Relaxed surfaces of Ta16O31Ba8 (I4/mmm)

Miller indices refer to the conventional cell with roughly a = 4.2 Å, c = 86.4 Å. A slab's termination, or an adsorbate's site, needn't be the most stable one. Unless it was free, the lattice is the bulk crystal's, which may come from another functional.

A (102) slab (40 Ba, 155 O and 80 Ta atoms), relaxed in r2SCAN with the first 117 atoms held:
275
Lattice="4.1688 0 0 0 86.7929 0 0 0 28.0019" pbc="T T F"
O 0 19.42 11.803
Ba 0 62.689 11.791
Ta 0 42.395 11.926
Ta 0 85.792 11.926
O 2.084 85.792 11.926
O 0 65.371 12.049
O 0 1.115 12.13
Ba 0 22.102 12.062
Ta 2.084 44.359 12.116
O 0 44.511 12.13
O 2.084 23.95 12.24
O 2.084 67.346 12.24
Ta 0 67.371 12.243
Ba 2.084 3.023 12.315
O 2.084 46.511 12.323
Ba 0 26.073 12.445
O 0 69.321 12.431
O 0 5.074 12.513
O 0 48.471 12.513
Ta 2.084 48.47 12.512
O 2.084 27.929 12.624
O 2.084 71.325 12.624
Ta 0 71.483 12.639
Ba 2.084 7.123 12.71
O 2.084 50.43 12.702
O 0 30.039 12.828
Ta 2.084 30.049 12.829
Ta 2.084 73.445 12.829
O 0 9.032 12.894
O 0 52.429 12.894
Ta 2.084 52.581 12.909
O 2.084 32.162 13.033
Ta 0 75.405 13.018
O 2.084 75.558 13.033
Ta 0 11.145 13.098
O 2.084 11.155 13.099
Ta 0 54.541 13.098
Ba 0 34.071 13.217
O 0 77.557 13.226
O 0 13.265 13.303
Ta 2.084 56.504 13.288
O 0 56.662 13.303
O 2.084 36.12 13.415
Ta 0 79.517 13.415
O 2.084 79.516 13.415
Ba 2.084 15.121 13.482
O 2.084 58.666 13.496
Ba 0 38.171 13.613
O 0 81.476 13.604
O 0 17.244 13.687
O 0 60.64 13.687
Ta 2.084 60.615 13.685
O 2.084 40.079 13.797
O 2.084 83.475 13.797
Ta 0 83.628 13.811
Ba 2.084 19.092 13.865
O 2.084 62.616 13.878
O 0 42.195 14.001
Ta 2.084 42.195 14.001
Ta 2.084 85.592 14.001
O 2.084 21.774 14.124
Ba 2.084 65.298 14.137
Ta 0 0.762 14.19
O 2.084 0.915 14.205
O 2.084 44.311 14.205
O 0 23.75 14.315
Ta 2.084 23.775 14.317
O 0 67.146 14.315
O 0 2.914 14.398
Ba 0 46.219 14.389
O 2.084 25.724 14.505
Ba 2.084 69.269 14.52
Ta 0 4.873 14.587
O 2.084 4.874 14.587
O 2.084 48.27 14.587
O 0 27.729 14.699
Ta 2.084 27.886 14.714
O 0 71.125 14.699
O 0 6.833 14.776
Ba 0 50.319 14.785
Ta 0 29.849 14.903
Ta 0 73.245 14.903
O 2.084 73.235 14.903
O 2.084 8.832 14.969
Ta 0 8.985 14.984
O 2.084 52.228 14.969
Ta 2.084 31.809 15.093
O 0 31.961 15.107
O 0 75.358 15.107
Ta 2.084 10.945 15.173
Ta 2.084 54.341 15.173
O 0 54.351 15.174
O 2.084 33.961 15.3
Ba 2.084 77.268 15.292
Ta 0 12.907 15.363
O 2.084 13.065 15.378
O 2.084 56.461 15.378
O 0 35.92 15.489
Ta 2.084 35.92 15.489
O 0 79.316 15.489
O 0 15.069 15.571
Ba 0 58.317 15.557
O 2.084 37.879 15.678
Ba 2.084 81.367 15.687
Ta 0 17.019 15.759
O 2.084 17.044 15.762
O 2.084 60.44 15.762
O 0 39.879 15.871
Ta 2.084 40.031 15.886
Ba 0 62.288 15.94
O 0 83.275 15.871
O 0 19.019 15.952
Ta 0 41.995 16.076
Ta 0 85.391 16.076
O 2.084 85.391 16.076
Ba 0 21.702 16.211
O 0 64.971 16.199
O 0 66.109 7.981
Ta 0 67.958 8.327
O 2.084 67.96 8.281
O 0 69.908 8.335
O 2.084 71.898 8.265
Ba 0 26.613 8.41
O 2.084 28.412 8.476
Ta 0 72.001 8.51
O 0 30.51 8.606
Ta 2.084 73.926 8.747
O 2.084 76.013 8.712
Ta 2.084 30.49 8.756
O 2.084 32.607 8.904
Ta 0 75.852 8.912
Ba 0 34.354 9.105
O 0 78.007 9.147
O 2.084 36.517 9.37
Ba 2.084 65.572 9.444
Ba 0 38.726 9.531
Ta 0 79.926 9.494
O 2.084 79.931 9.451
O 0 81.882 9.531
O 2.084 83.955 9.49
O 2.084 40.493 9.673
Ta 0 84.055 9.72
O 0 42.613 9.816
O 2.084 1.306 9.929
Ta 2.084 86.004 9.932
Ta 2.084 42.607 9.96
Ta 0 1.166 10.126
O 2.084 22.318 10.135
O 2.084 44.717 10.098
O 0 24.317 10.208
O 2.084 26.215 10.235
O 0 67.697 10.228
O 0 3.323 10.322
Ta 2.084 24.116 10.252
Ba 0 46.5 10.323
Ba 2.084 69.757 10.336
Ta 2.084 28.337 10.504
O 0 71.59 10.496
Ta 0 5.259 10.628
O 2.084 5.264 10.583
O 0 28.167 10.571
O 2.084 48.657 10.58
O 0 7.218 10.7
O 2.084 9.291 10.694
Ta 0 30.29 10.69
Ba 0 50.828 10.74
Ta 0 73.696 10.687
O 2.084 73.684 10.751
Ta 0 9.379 10.917
Ta 2.084 32.214 10.908
O 2.084 52.628 10.861
O 0 75.805 10.931
O 0 32.395 10.991
O 0 54.748 10.992
Ta 2.084 11.351 11.102
O 2.084 13.453 11.115
Ta 2.084 54.728 11.141
Ba 2.084 77.661 11.081
O 2.084 34.369 11.151
Ta 0 13.334 11.299
O 0 36.331 11.33
Ta 2.084 36.337 11.269
O 2.084 56.851 11.268
Ba 0 58.601 11.427
O 0 79.727 11.394
O 0 15.493 11.496
O 2.084 38.293 11.524
Ba 2.084 81.825 11.478
O 2.084 17.439 11.75
Ta 2.084 40.46 11.707
O 0 83.681 11.692
Ta 0 17.474 11.778
O 0 40.269 11.755
O 2.084 60.821 11.754
O 2.084 23.571 16.246
O 0 44.122 16.247
O 0 0.709 16.309
Ta 2.084 43.931 16.295
O 2.084 66.97 16.304
O 0 68.999 16.435
Ba 2.084 2.565 16.524
O 2.084 46.101 16.481
Ta 0 67.058 16.466
O 0 4.663 16.608
Ba 0 25.787 16.571
O 2.084 27.542 16.733
O 0 48.065 16.673
Ta 2.084 48.057 16.735
Ta 0 71.107 16.704
Ba 2.084 6.729 16.922
Ta 2.084 29.664 16.862
O 2.084 50.029 16.857
O 2.084 70.973 16.914
Ta 2.084 73.067 16.9
O 0 29.644 17.01
O 0 52.011 17.018
O 0 8.584 17.07
O 2.084 31.763 17.141
Ta 2.084 52.187 17.101
Ta 0 75.025 17.086
Ta 0 10.693 17.316
O 2.084 10.708 17.251
Ba 0 33.563 17.261
Ta 0 54.12 17.31
O 2.084 75.123 17.304
O 0 77.178 17.306
O 2.084 35.733 17.422
O 0 56.247 17.43
Ta 0 79.135 17.375
O 2.084 79.131 17.419
O 0 12.801 17.506
Ta 2.084 56.06 17.475
O 2.084 58.225 17.646
Ba 2.084 14.635 17.665
Ba 0 37.89 17.678
O 0 81.07 17.68
O 0 16.694 17.771
O 2.084 39.674 17.904
O 0 60.183 17.858
Ta 2.084 60.205 17.853
Ta 0 83.226 17.877
Ta 2.084 41.784 18.042
O 2.084 62.158 17.998
O 2.084 83.086 18.074
Ta 2.084 85.18 18.07
O 0 41.777 18.186
Ta 0 0.336 18.282
O 2.084 43.898 18.329
Ba 2.084 65.108 18.339
O 0 66.669 18.272
O 2.084 0.437 18.512
O 0 2.508 18.47
Ta 0 4.465 18.508
Ba 0 45.665 18.473
O 2.084 4.459 18.551
Ba 2.084 18.82 18.561
O 2.084 47.879 18.632
O 0 6.383 18.854
Ba 0 50.041 18.896
Ta 0 8.539 19.09
O 2.084 51.809 19.104
Ta 2.084 53.923 19.247
O 2.084 8.378 19.291
Ta 2.084 10.465 19.256
O 0 53.919 19.402
Ta 0 12.39 19.491
O 2.084 56.032 19.516
Ba 0 57.741 19.645
O 2.084 12.494 19.738
O 0 14.484 19.664
Ta 0 16.433 19.67
O 2.084 16.431 19.719
O 2.084 59.994 19.838
O 0 18.282 20.021
Ba 0 61.562 20.22

A (103) slab (24 Ba, 93 O and 48 Ta atoms), relaxed in r2SCAN with the first 62 atoms held:
165
Lattice="4.1688 0 0 -2.0844 43.646 0 0 0 27.9144" pbc="T T F"
O 0 4.547 11.731
O 0 18.91 11.704
O 2.084 33.866 11.763
Ba 2.084 6.584 12.026
O 0 35.814 12.045
Ta 2.084 35.814 12.045
Ba 0 21.578 12.09
O 0 8.483 12.301
O 2.084 37.762 12.327
O 2.084 23.415 12.356
Ta 0 10.583 12.605
O 2.084 10.593 12.606
O 0 39.75 12.615
Ta 2.084 39.902 12.637
Ba 0 25.526 12.662
O 0 12.692 12.91
O 2.084 27.371 12.929
Ta 0 41.854 12.919
Ta 0 0.161 13.202
O 2.084 0.312 13.224
Ba 2.084 14.537 13.177
O 0 29.469 13.233
Ta 2.084 29.479 13.234
O 0 2.301 13.512
O 0 16.648 13.483
O 2.084 31.58 13.538
Ba 2.084 18.485 13.749
Ta 0 4.248 13.794
O 2.084 4.249 13.794
Ba 0 33.478 13.813
O 0 6.197 14.076
O 2.084 21.152 14.135
O 2.084 35.515 14.108
O 2.084 8.184 14.364
Ta 0 8.336 14.385
O 0 23.116 14.419
Ta 2.084 23.141 14.423
Ba 0 37.555 14.403
Ta 2.084 10.285 14.668
O 2.084 25.079 14.703
O 2.084 39.452 14.678
Ta 0 12.236 14.95
O 2.084 12.393 14.973
O 0 27.072 14.992
Ta 2.084 27.229 15.014
O 0 41.556 14.982
Ta 2.084 41.556 14.982
O 0 0.014 15.287
O 0 14.386 15.261
Ta 0 29.18 15.297
Ta 0 16.324 15.542
O 2.084 16.349 15.545
Ba 2.084 1.911 15.561
Ta 2.084 31.129 15.579
O 0 31.281 15.601
O 0 18.313 15.83
O 0 3.95 15.857
O 2.084 33.269 15.889
Ba 2.084 5.987 16.152
Ba 0 20.98 16.216
O 0 35.216 16.171
Ta 2.084 35.217 16.171
Ba 0 22.503 7.787
O 2.084 38.645 7.875
Ba 2.084 7.264 8.03
O 0 9.107 8.183
O 2.084 23.987 8.34
O 0 36.599 8.274
Ta 2.084 36.796 8.262
O 0 40.518 8.294
O 2.084 11.205 8.409
Ta 2.084 40.61 8.467
Ta 0 11.161 8.557
Ba 0 26.333 8.578
O 0 13.289 8.791
O 2.084 27.968 8.812
O 2.084 0.945 8.921
Ta 0 42.51 8.852
O 0 30.07 9.033
Ta 0 0.762 9.098
Ba 2.084 14.96 9.057
Ta 2.084 30.074 9.187
O 0 2.875 9.436
O 2.084 32.14 9.414
O 0 17.189 9.48
Ba 0 33.947 9.518
Ba 2.084 19.058 9.574
Ta 0 4.752 9.722
O 2.084 4.875 9.694
O 0 6.795 9.898
O 2.084 35.891 9.98
O 2.084 21.763 10.115
Ta 0 8.943 10.21
O 2.084 8.774 10.261
O 0 23.741 10.279
Ta 2.084 23.736 10.285
Ba 0 38.324 10.327
O 2.084 40.096 10.447
Ta 2.084 10.889 10.48
O 2.084 25.694 10.581
Ta 0 12.812 10.787
O 0 42.171 10.838
Ta 2.084 42.193 10.778
O 2.084 12.989 10.86
O 0 27.668 10.885
Ta 2.084 27.859 10.859
O 0 0.641 11.126
O 0 14.958 11.146
Ta 0 29.792 11.11
Ba 2.084 2.508 11.383
Ta 0 16.915 11.379
O 2.084 16.918 11.421
Ta 2.084 31.733 11.399
O 0 31.876 11.491
O 2.084 22.918 16.439
O 2.084 37.212 16.365
O 0 7.879 16.458
O 0 39.163 16.712
Ta 0 9.963 16.812
O 2.084 9.97 16.751
Ta 2.084 39.324 16.795
Ba 0 24.955 16.855
O 0 12.059 17.089
O 2.084 26.73 17.078
Ta 0 41.258 17.109
Ba 2.084 13.878 17.348
O 0 43.366 17.322
O 0 28.837 17.374
Ta 2.084 28.822 17.434
Ta 2.084 43.221 17.376
O 0 1.687 17.535
O 0 15.922 17.533
O 2.084 30.904 17.694
O 2.084 3.612 17.834
Ta 0 3.693 18.025
O 0 5.64 18.106
O 2.084 20.725 18.088
O 2.084 35.121 18.082
Ta 2.084 22.633 18.336
Ba 0 33.076 18.306
Ba 2.084 18.149 18.389
O 0 22.616 18.387
Ta 0 7.707 18.453
Ba 0 37.095 18.458
O 2.084 7.562 18.644
Ta 2.084 9.649 18.744
O 2.084 24.519 18.791
O 2.084 38.865 18.766
Ta 2.084 40.991 19.026
Ta 0 11.58 19.058
Ta 2.084 26.616 19.12
O 0 40.947 19.168
O 2.084 11.669 19.293
O 0 13.669 19.331
O 0 26.428 19.292
Ta 0 15.628 19.409
Ta 0 28.513 19.365
O 2.084 43.054 19.38
O 2.084 15.61 19.463
Ba 2.084 1.389 19.611
Ta 2.084 30.557 19.649
O 0 3.12 19.769
O 0 17.459 19.826
O 2.084 32.438 19.828
O 0 30.502 19.962

A (105) slab (24 Ba, 93 O and 48 Ta atoms), relaxed in r2SCAN with the first 62 atoms held:
165
Lattice="4.1688 0 0 -2.0844 44.4352 0 0 0 27.8439" pbc="T T F"
Ta 2.084 32.532 11.712
O 0 32.681 11.748
Ba 2.084 15.256 11.832
O 2.084 24.172 11.839
O 0 6.869 11.952
O 0 42.969 12.086
Ta 2.084 42.969 12.086
O 2.084 34.633 12.219
O 0 17.33 12.332
Ba 0 26.246 12.339
O 2.084 8.821 12.424
Ta 0 8.97 12.46
O 0 0.6 12.584
O 0 36.546 12.68
Ta 2.084 36.547 12.68
Ba 2.084 19.134 12.768
O 2.084 28.058 12.776
Ta 2.084 10.884 12.921
Ba 2.084 2.463 13.034
O 2.084 38.46 13.142
O 0 30.119 13.274
Ta 2.084 30.129 13.276
Ta 0 12.801 13.384
O 2.084 12.955 13.421
O 2.084 21.754 13.4
O 0 4.467 13.517
O 0 40.413 13.613
Ta 2.084 40.562 13.649
O 2.084 32.192 13.774
O 0 14.913 13.893
O 0 23.683 13.865
Ta 2.084 23.708 13.871
Ba 2.084 6.467 14
Ta 0 42.48 14.112
Ba 0 34.057 14.224
O 2.084 25.612 14.33
O 0 8.332 14.45
Ta 0 16.816 14.353
O 2.084 16.841 14.358
O 2.084 0.111 14.61
Ta 2.084 44.398 14.575
O 2.084 36.058 14.707
O 0 18.77 14.824
O 0 27.569 14.803
Ta 2.084 27.723 14.84
Ta 0 10.395 14.948
O 2.084 10.405 14.95
O 0 2.064 15.082
Ba 0 38.061 15.19
Ta 0 29.64 15.302
O 0 12.466 15.447
Ta 0 3.977 15.543
O 2.084 3.978 15.543
Ba 0 21.39 15.456
O 2.084 39.924 15.639
Ta 2.084 31.554 15.764
O 0 31.703 15.8
Ba 2.084 14.278 15.884
O 2.084 23.195 15.891
O 0 5.891 16.005
O 0 41.991 16.138
Ta 2.084 41.991 16.138
O 0 44.111 7.968
O 0 8.094 8.094
O 2.084 10.037 8.145
O 2.084 35.85 8.131
Ta 2.084 44.143 8.157
Ba 0 27.213 8.398
Ta 0 9.959 8.453
O 0 18.553 8.535
O 0 1.666 8.583
Ba 2.084 20.03 8.729
O 2.084 29.006 8.737
Ta 2.084 11.958 8.945
Ta 2.084 37.517 8.891
O 0 37.557 8.893
O 2.084 39.513 9.027
Ba 2.084 3.355 9.083
O 2.084 14.022 9.238
O 0 31.09 9.17
Ta 2.084 31.033 9.322
Ta 0 13.822 9.391
Ba 2.084 7.341 9.526
Ba 0 34.69 9.501
O 0 5.243 9.582
O 2.084 22.639 9.564
O 0 41.379 9.62
Ta 2.084 41.452 9.591
O 2.084 33.046 9.73
Ta 2.084 24.519 9.849
O 0 24.645 9.834
O 0 15.867 9.948
Ta 0 43.455 9.962
Ta 0 17.766 10.242
O 2.084 26.546 10.225
O 0 9.398 10.366
O 2.084 17.845 10.371
Ta 0 0.938 10.53
O 2.084 1.078 10.606
Ta 2.084 28.682 10.739
O 2.084 37.109 10.733
Ta 0 11.442 10.828
O 0 28.511 10.784
O 2.084 11.429 10.89
O 0 19.72 10.951
O 0 2.995 11.116
Ta 0 30.614 11.202
Ba 0 39.059 11.156
O 0 13.487 11.392
Ba 0 22.28 11.405
O 2.084 4.924 11.502
Ta 0 4.978 11.471
O 2.084 40.921 11.578
O 0 16.268 16.295
O 2.084 33.653 16.254
O 2.084 7.855 16.462
Ba 0 25.182 16.452
Ta 0 7.988 16.569
O 0 35.591 16.707
Ta 2.084 35.6 16.741
O 2.084 44.045 16.716
Ba 2.084 18.227 16.802
O 2.084 27.063 16.848
Ba 2.084 1.357 17.017
Ta 2.084 9.901 17.038
O 2.084 37.532 17.05
O 2.084 20.794 17.268
O 0 29.1 17.338
O 2.084 11.998 17.446
Ta 2.084 29.101 17.411
Ta 0 11.824 17.492
O 0 3.684 17.585
O 0 39.435 17.742
Ta 2.084 39.548 17.837
O 0 22.654 17.866
O 2.084 31.2 17.901
O 0 13.957 17.985
Ta 2.084 22.724 17.996
Ta 0 41.501 18.072
Ba 2.084 5.629 18.249
Ta 0 15.979 18.347
O 2.084 24.632 18.287
Ba 0 33.181 18.295
O 2.084 15.865 18.351
O 0 7.4 18.5
O 0 17.872 18.581
O 2.084 35.173 18.603
Ta 2.084 43.323 18.638
Ta 2.084 26.696 18.828
O 0 43.42 18.805
Ta 0 9.46 18.922
O 0 26.519 18.967
O 2.084 9.42 19.066
Ta 0 2.66 19.235
O 2.084 2.864 19.24
Ta 0 28.582 19.285
Ba 0 37.175 19.277
O 0 0.787 19.439
O 0 11.494 19.483
Ba 0 20.447 19.493
O 2.084 38.678 19.504
O 2.084 21.934 19.698
Ba 2.084 13.329 19.82
Ta 2.084 30.504 19.771
O 0 30.528 20.056

A (114) slab (32 Ba, 124 O and 64 Ta atoms), relaxed in r2SCAN:
220
Lattice="5.8955 0 0 2.9478 43.5962 0 0 0 27.4827" pbc="T T F"
O 0.988 1.874 7.904
O 5.876 12.286 7.924
Ta 1.62 0.067 8.118
Ba 2.553 4.178 8.218
Ba 5.881 16.609 8.212
Ta 2.978 33.316 8.28
Ba 5.987 35.309 8.332
O 4.221 2.314 8.402
O 2.936 16.638 8.449
O 3.05 35.531 8.504
Ta 2.932 14.763 8.679
O 4.435 25.272 8.727
O 7.344 25.272 8.727
Ba 6.009 39.623 8.721
O 1.27 6.272 8.762
O 4.299 6.002 8.921
Ta 3.08 37.431 9.011
O 3.064 39.411 9.021
Ta 2.937 18.733 9.134
O 4.49 29.35 9.122
O 7.296 29.357 9.125
O 1.411 10.143 9.196
O 4.415 10.148 9.196
Ba 5.886 20.712 9.161
Ta 3.159 41.584 9.241
Ta 1.365 12.093 9.254
Ta 4.491 12.101 9.254
Ta 4.424 31.289 9.305
Ta 7.375 31.294 9.308
O 6.033 43.419 9.287
O 2.938 20.579 9.442
Ta 5.651 2.124 9.452
O 1.295 14.352 9.497
O 4.566 14.359 9.508
Ba 2.941 23.399 9.491
O 4.931 37.389 9.501
Ba 2.944 27.307 9.603
O 4.405 33.437 9.65
O 7.413 33.445 9.648
Ba 2.889 8.107 9.819
Ta 5.889 25.165 9.829
O 5.888 23.14 9.947
O 6.085 3.987 9.957
Ta 5.802 6.012 9.951
O 1.294 18.282 10.004
O 4.577 18.281 10.012
O 7.354 37.296 10.024
O 5.89 27.055 10.43
O 7.356 41.262 10.432
O 5.778 7.887 10.531
Ta 5.892 29.15 10.541
Ta 5.857 10.014 10.56
O 4.516 41.26 10.561
O 2.93 12.059 10.764
O 2.946 31.124 10.794
Ta 7.4 43.344 10.796
Ta 4.464 43.452 10.756
Ta 5.896 33.026 11.017
O 1.484 1.837 11.146
O 4.468 1.865 11.137
Ta 5.885 13.976 11.058
O 5.871 35.21 11.203
O 5.889 16.165 11.348
Ba 2.947 35.033 11.418
O 4.383 24.875 11.549
O 7.391 24.873 11.55
Ta 5.932 37.146 11.535
Ba 2.939 16.133 11.603
Ta 5.886 18.104 11.623
O 1.524 5.81 11.711
O 5.918 39.109 11.65
O 4.496 5.732 11.789
O 5.887 20.096 11.805
Ba 2.97 39.229 11.892
O 4.408 28.83 12.025
O 7.37 28.833 12.026
Ta 5.965 41.25 12.025
O 1.473 9.749 12.064
O 4.398 9.769 12.077
Ta 1.451 11.862 12.203
Ta 4.416 11.874 12.203
Ba 2.94 20.104 12.169
Ta 4.435 30.929 12.265
Ta 7.346 30.931 12.267
O 3.008 43.208 12.274
Ta 3.005 1.553 12.495
O 1.477 13.957 12.515
O 4.399 13.966 12.518
Ba 5.887 22.859 12.547
O 4.424 33.02 12.53
O 7.358 33.029 12.534
Ba 5.961 3.56 12.687
O 2.94 22.709 12.661
Ta 2.94 24.726 12.826
O 4.419 37.002 12.78
O 2.963 3.668 12.93
Ta 2.97 5.62 12.88
O 7.323 36.982 12.865
O 1.457 17.954 13.11
O 4.423 17.953 13.111
Ba 5.887 26.758 13.135
Ba 5.897 7.677 13.219
O 2.938 26.642 13.248
O 2.978 7.54 13.357
Ta 2.942 9.717 13.504
Ta 2.939 28.802 13.466
O 4.47 40.901 13.458
O 7.422 40.907 13.457
O 5.886 11.678 13.728
Ta 7.414 43.012 13.712
O 5.886 30.722 13.755
Ta 4.466 42.985 13.771
O 1.527 1.494 14.025
O 4.47 1.5 14.025
Ta 2.939 13.599 14.016
Ta 2.942 32.684 13.978
O 2.978 34.86 14.126
O 2.938 15.758 14.235
Ba 5.887 15.643 14.348
Ba 5.897 34.724 14.264
O 4.423 24.447 14.372
O 7.353 24.446 14.373
O 1.428 5.419 14.617
Ta 2.97 36.78 14.603
O 2.963 38.732 14.552
O 4.419 5.398 14.703
Ta 2.94 17.674 14.657
O 2.94 19.691 14.821
Ba 5.961 38.84 14.795
O 1.463 9.372 14.949
Ba 5.887 19.541 14.935
O 4.424 9.38 14.953
O 4.399 28.435 14.965
O 7.372 28.443 14.968
Ta 3.005 40.848 14.988
Ta 1.45 11.469 15.215
Ta 4.435 11.472 15.218
O 5.955 42.788 15.209
Ba 2.94 22.296 15.314
Ta 4.416 30.526 15.28
Ta 7.346 30.539 15.28
O 4.398 32.631 15.406
O 7.368 32.652 15.419
Ta 5.965 1.15 15.458
O 1.474 13.567 15.457
O 4.408 13.57 15.458
Ba 2.97 3.172 15.591
O 5.887 22.304 15.678
O 4.496 36.668 15.693
O 5.918 3.291 15.833
O 7.42 36.591 15.772
Ta 5.932 5.255 15.948
O 1.496 17.527 15.933
O 4.383 17.526 15.933
Ta 5.886 24.296 15.86
Ba 2.939 26.267 15.88
Ba 2.947 7.367 16.065
O 5.889 26.235 16.135
O 5.871 7.191 16.28
O 4.468 40.535 16.345
O 7.38 40.563 16.337
Ta 5.885 28.424 16.425
Ta 5.896 9.374 16.465
O 2.946 11.276 16.689
O 2.93 30.341 16.719
Ta 7.412 42.545 16.727
Ta 4.452 42.652 16.687
O 4.516 1.141 16.922
Ta 5.892 13.25 16.942
Ta 5.857 32.386 16.923
O 5.778 34.513 16.952
O 1.46 1.139 17.05
O 5.89 15.345 17.053
O 1.459 5.104 17.459
O 5.888 19.26 17.536
O 4.577 24.12 17.471
O 7.189 24.118 17.479
Ta 5.802 36.389 17.531
O 6.085 38.413 17.526
Ta 5.889 17.235 17.654
Ba 2.889 34.293 17.664
O 1.518 8.955 17.835
O 4.405 8.963 17.833
Ba 2.944 15.094 17.879
O 4.931 5.011 17.982
Ba 2.941 19.001 17.992
O 2.938 21.821 18.041
O 4.566 28.041 17.974
O 7.191 28.048 17.985
Ta 5.651 40.276 18.031
Ta 3.159 0.816 18.242
Ta 1.48 11.106 18.174
Ta 4.424 11.111 18.178
Ta 4.491 30.299 18.228
Ta 7.261 30.308 18.228
O 3.085 42.577 18.196
Ba 5.886 21.688 18.322
Ta 2.937 23.667 18.349
O 4.415 32.252 18.287
O 7.307 32.258 18.287
O 1.4 13.043 18.357
O 4.49 13.05 18.361
O 3.064 2.989 18.462
Ta 3.08 4.969 18.472
O 4.299 36.398 18.561
O 7.165 36.128 18.721
Ba 6.009 2.777 18.761
O 1.449 17.128 18.756
O 4.435 17.128 18.756
Ta 2.932 27.637 18.804
O 3.05 6.87 18.978
O 2.936 25.762 19.033
O 4.221 40.086 19.081
Ba 5.987 7.091 19.15
Ta 2.978 9.085 19.203
Ba 5.881 25.792 19.271
Ba 8.449 38.223 19.265
Ta 7.515 42.333 19.365
O 5.876 30.114 19.559
O 6.883 40.526 19.579
